Relaxed structures: Pm-3m KMnF3(100) on C2/m Ga2O3(100)

1 cell of KMnF3(100) on 2 of Ga2O3(100), with [01-1] along [001]; the film is strained by +3.5% and −1.1% in the plane and −0.7% along its normal. The learned potential PET-MAD placed the film on the substrate, for up to three pairs of terminations. DFT then relaxed up to 6 Å on each side of the interface, with the rest of the substrate held and the rest of the film rigid, and the same atoms of each slab alone.

The interface (30 F, 32 Ga, 10 K, 10 Mn and 48 O atoms), relaxed in r2SCAN+rVV10:
130
Lattice="0 5.807 0 -6.0793 0 0 0 0 56" pbc="T T F"
O -4.562 1.219 7.114
O -1.522 1.219 7.114
O -4.56 4.522 7.132
O -1.52 4.522 7.132
Ga -3.042 5.777 7.391
Ga -0.002 5.777 7.391
Ga -4.56 2.866 7.992
Ga -1.52 2.866 7.992
O -3.04 2.854 9.054
O 0 2.854 9.054
O -3.04 5.8 9.282
O 0 5.8 9.282
Ga -4.559 5.769 10.296
Ga -1.52 5.769 10.296
Ga -3.042 2.958 11.002
Ga -0.002 2.958 11.002
O -4.561 4.153 11.137
O -1.522 4.153 11.137
O -4.561 1.573 11.207
O -1.521 1.573 11.207
O -3.04 2.749 13.026
O 0 2.749 13.026
O -3.04 0.141 13.114
O 0 0.141 13.114
Ga -4.559 1.353 13.194
Ga -1.52 1.353 13.194
Ga -3.04 4.341 14.001
Ga 0 4.341 14.001
O -4.559 4.299 15.04
O -1.52 4.299 15.04
O -4.559 1.485 15.124
O -1.52 1.485 15.124
Ga -3.04 1.442 16.163
Ga 0 1.442 16.163
Ga -4.559 4.431 16.971
Ga -1.52 4.431 16.971
O -3.04 3.035 17.139
O 0 3.035 17.139
O -3.04 5.643 17.05
O 0 5.643 17.05
O -4.559 4.206 18.967
O -1.52 4.206 18.967
O -4.559 1.599 19.055
O -1.52 1.599 19.055
Ga -3.04 2.811 19.135
Ga 0 2.811 19.135
Ga -4.559 5.799 19.943
Ga -1.52 5.799 19.943
O -3.04 5.756 20.982
O 0 5.756 20.982
O -3.04 2.943 21.065
O 0 2.943 21.065
Ga -4.559 2.9 22.104
Ga -1.52 2.9 22.104
Ga -3.04 0.081 22.912
Ga 0 0.081 22.912
O -4.559 1.293 22.992
O -1.52 1.293 22.992
O -4.559 4.492 23.08
O -1.52 4.492 23.08
O 0 3.056 24.947
O -3.039 5.66 24.89
O 0 5.659 24.891
O -3.039 3.059 24.953
Ga -4.56 4.258 25.046
Ga -1.519 4.258 25.046
Ga -6.079 1.455 25.828
Ga -3.039 1.454 25.83
O -4.559 1.433 26.852
O -1.518 1.433 26.852
O -4.559 4.378 26.962
O -1.518 4.378 26.962
Ga -3.038 4.296 27.979
Ga -6.078 4.428 27.982
Ga -4.558 1.453 28.774
Ga -1.518 1.453 28.774
O -3.038 0.095 28.942
O -6.077 0.22 28.878
O -3.038 2.687 28.855
O -6.077 2.815 28.931
F -4.556 1.462 30.793
F -1.521 1.463 30.792
Mn -6.077 3.038 31.023
Mn -3.038 5.684 31.028
F -4.557 4.361 31.348
F -1.517 4.361 31.344
K -6.077 0.023 33.037
F -3.033 0.262 33.026
F 0 2.654 33.024
K -3.034 2.891 33.036
F -4.548 4.36 34.978
F -1.51 4.36 34.979
Mn -3.035 0.012 35.067
F -4.56 1.456 35.142
F -1.519 1.457 35.145
Mn -6.075 2.897 35.065
K -6.075 0.005 37.128
F -3.035 0.005 37.128
F -6.075 2.908 37.128
K -3.035 2.908 37.128
Mn -3.035 0.005 39.191
F -4.555 1.456 39.191
F -1.515 1.456 39.191
Mn -6.075 2.908 39.191
F -4.555 4.36 39.191
F -1.515 4.36 39.191
K -6.075 0.005 41.254
F -3.035 0.005 41.254
F -6.075 2.908 41.254
K -3.035 2.908 41.254
Mn -3.035 0.005 43.317
F -4.555 1.456 43.317
F -1.515 1.456 43.317
Mn -6.075 2.908 43.317
F -4.555 4.36 43.317
F -1.515 4.36 43.317
K -6.077 0.006 45.221
K -3.036 2.908 45.219
F -3.032 0.004 45.279
F -6.077 2.908 45.279
F -4.555 1.458 47.194
F -1.514 1.456 47.199
F -4.553 4.359 47.194
F -1.515 4.362 47.201
Mn -3.036 0.003 47.257
Mn -6.076 2.907 47.258
K -6.066 0.008 48.959
K -3.035 2.909 48.959
F -3.045 0.007 49.191
F -6.072 2.907 49.191

The strained slab of Pm-3m KMnF3(100) alone (30 F, 10 K and 10 Mn atoms), relaxed in r2SCAN+rVV10:
50
Lattice="0 5.807 0 -6.0793 0 0 0 0 32" pbc="T T F"
Mn -3.032 0.009 6.785
F -4.558 1.45 6.803
F -1.514 1.465 6.794
Mn -6.074 2.912 6.785
F -4.546 4.354 6.795
F -1.51 4.368 6.785
K -6.057 0.008 8.796
F -6.076 2.913 8.82
K -3.043 2.905 8.798
F -3.03 5.805 8.82
Mn -3.031 0.004 10.883
F -4.55 1.46 10.873
F -1.509 1.452 10.882
Mn -6.074 2.909 10.883
F -4.556 4.364 10.88
F -1.517 4.355 10.889
K -6.073 0.006 12.945
F -3.033 0.006 12.945
F -6.073 2.909 12.945
K -3.033 2.909 12.945
Mn -3.033 0.006 15.008
F -4.553 1.457 15.008
F -1.513 1.457 15.008
Mn -6.073 2.909 15.008
F -4.553 4.361 15.008
F -1.513 4.361 15.008
K -6.073 0.006 17.071
F -3.033 0.006 17.071
F -6.073 2.909 17.071
K -3.033 2.909 17.071
Mn -3.033 0.006 19.134
F -4.553 1.457 19.134
F -1.513 1.457 19.134
Mn -6.073 2.909 19.134
F -4.553 4.361 19.134
F -1.513 4.361 19.134
K -6.075 0.007 21.038
K -3.034 2.909 21.036
F -3.03 0.005 21.096
F -6.075 2.909 21.096
F -4.553 1.459 23.011
F -1.512 1.457 23.016
F -4.551 4.36 23.011
F -1.513 4.363 23.018
Mn -3.034 0.004 23.074
Mn -6.074 2.908 23.075
K -6.064 0.008 24.776
K -3.033 2.909 24.776
F -3.043 0.008 25.008
F -6.07 2.908 25.008

The interface (30 F, 32 Ga, 10 K, 10 Mn and 48 O atoms), relaxed in r2SCAN+rVV10:
130
Lattice="0 5.807 0 -6.0793 0 0 0 0 56" pbc="T T F"
O -4.562 1.219 6.989
O -1.522 1.219 6.989
O -4.56 4.522 7.007
O -1.52 4.522 7.007
Ga -3.042 5.777 7.266
Ga -0.002 5.777 7.266
Ga -4.56 2.866 7.866
Ga -1.52 2.866 7.866
O -3.04 2.854 8.928
O 0 2.854 8.928
O -3.04 5.8 9.156
O 0 5.8 9.156
Ga -4.559 5.769 10.171
Ga -1.52 5.769 10.171
Ga -3.042 2.958 10.877
Ga -0.002 2.958 10.877
O -4.561 4.153 11.012
O -1.522 4.153 11.012
O -4.561 1.573 11.081
O -1.521 1.573 11.081
O -3.04 2.749 12.9
O 0 2.749 12.9
O -3.04 0.141 12.989
O 0 0.141 12.989
Ga -4.559 1.353 13.068
Ga -1.52 1.353 13.068
Ga -3.04 4.341 13.876
Ga 0 4.341 13.876
O -4.559 4.299 14.915
O -1.52 4.299 14.915
O -4.559 1.485 14.999
O -1.52 1.485 14.999
Ga -3.04 1.442 16.038
Ga 0 1.442 16.038
Ga -4.559 4.431 16.845
Ga -1.52 4.431 16.845
O -3.04 5.643 16.925
O 0 5.643 16.925
O -3.04 3.035 17.013
O 0 3.035 17.013
O -4.559 4.206 18.842
O -1.52 4.206 18.842
O -4.559 1.599 18.93
O -1.52 1.599 18.93
Ga -3.04 2.811 19.01
Ga 0 2.811 19.01
Ga -4.559 5.799 19.818
Ga -1.52 5.799 19.818
O -3.04 2.943 20.94
O 0 2.943 20.94
O -3.04 5.756 20.856
O 0 5.756 20.856
Ga -4.559 2.9 21.979
Ga -1.52 2.9 21.979
Ga -3.04 0.081 22.787
Ga 0 0.081 22.787
O -4.559 1.293 22.867
O -1.52 1.293 22.867
O -4.559 4.492 22.955
O -1.52 4.492 22.955
O -6.068 3.078 24.842
O -3.051 3.077 24.841
O -6.069 5.662 24.773
O -3.05 5.663 24.773
Ga -1.52 4.266 24.946
Ga -4.559 4.283 24.96
Ga -6.035 1.465 25.692
Ga -3.083 1.465 25.694
O -1.519 1.433 26.637
O -4.56 1.436 26.779
O -4.558 4.379 26.912
O -1.522 4.379 26.878
Ga -3.023 4.367 27.946
Ga -0.017 4.367 27.938
Ga -1.518 1.462 28.471
Ga -4.56 1.453 28.777
O -3.013 2.726 28.832
O -0.026 2.729 28.832
O -3.008 0.19 28.852
O -0.031 0.188 28.851
F -4.565 1.452 30.826
F -1.542 4.325 31.05
K -4.62 4.318 31.087
K -1.578 1.388 31.371
Mn -4.601 1.411 33
Mn -1.562 4.308 33.016
F -3.101 2.845 33.084
F -0.022 2.843 33.078
F -3.111 5.771 33.076
F -0.012 5.778 33.072
F -4.601 1.407 35.093
K -1.56 1.408 35.145
K -4.601 4.313 35.096
F -1.557 4.317 35.084
Mn -4.6 1.409 37.15
F -3.08 2.861 37.15
F -0.041 2.861 37.15
Mn -1.56 4.313 37.15
F -3.08 5.764 37.15
F -0.041 5.764 37.15
F -4.6 1.409 39.213
K -1.56 1.409 39.213
K -4.6 4.313 39.213
F -1.56 4.313 39.213
Mn -4.6 1.409 41.276
F -3.08 2.861 41.276
F -0.041 2.861 41.276
Mn -1.56 4.313 41.276
F -3.08 5.764 41.276
F -0.041 5.764 41.276
F -4.6 1.409 43.339
K -1.56 1.409 43.339
K -4.6 4.313 43.339
F -1.56 4.313 43.339
Mn -4.603 1.407 45.292
F -3.078 2.86 45.295
F -0.042 2.865 45.296
Mn -1.562 4.312 45.292
F -3.082 5.765 45.295
F -0.041 5.766 45.295
F -4.601 1.41 47.252
K -1.561 1.416 47.324
K -4.595 4.315 47.326
F -1.564 4.314 47.252
Mn -4.602 1.407 49.2
F -3.086 2.861 49.246
F -0.047 2.869 49.246
Mn -1.562 4.312 49.2
F -3.078 5.764 49.247
F -0.039 5.771 49.245

The strained slab of Pm-3m KMnF3(100) alone (30 F, 10 K and 10 Mn atoms), relaxed in r2SCAN+rVV10:
50
Lattice="0 5.807 0 -6.0793 0 0 0 0 32" pbc="T T F"
F -4.606 1.402 6.748
F -1.566 4.305 6.748
K -1.564 1.402 7.022
K -4.604 4.305 7.022
Mn -4.604 1.401 8.781
Mn -1.564 4.305 8.781
F -3.083 2.853 8.861
F -0.044 2.854 8.861
F -3.084 5.757 8.86
F -0.044 5.757 8.861
F -4.601 1.402 10.845
F -1.562 4.306 10.845
K -1.561 1.403 10.899
K -4.601 4.306 10.899
Mn -4.598 1.403 12.886
F -3.079 2.855 12.886
F -0.039 2.855 12.886
Mn -1.559 4.307 12.886
F -3.079 5.758 12.886
F -0.039 5.758 12.886
F -4.598 1.403 14.95
K -1.559 1.403 14.95
K -4.598 4.307 14.95
F -1.559 4.307 14.95
Mn -4.598 1.403 17.012
F -3.079 2.855 17.012
F -0.039 2.855 17.012
Mn -1.559 4.307 17.012
F -3.079 5.758 17.012
F -0.039 5.758 17.012
F -4.598 1.403 19.076
K -1.559 1.403 19.076
K -4.598 4.307 19.076
F -1.559 4.307 19.076
Mn -4.601 1.401 21.029
F -3.076 2.854 21.032
F -0.04 2.859 21.033
Mn -1.561 4.306 21.029
F -3.081 5.759 21.032
F -0.039 5.76 21.032
F -4.6 1.404 22.989
F -1.563 4.308 22.989
K -1.559 1.41 23.06
K -4.593 4.309 23.063
Mn -4.601 1.401 24.937
Mn -1.56 4.306 24.937
F -3.084 2.855 24.983
F -0.045 2.863 24.983
F -3.076 5.758 24.984
F -0.037 5.764 24.982
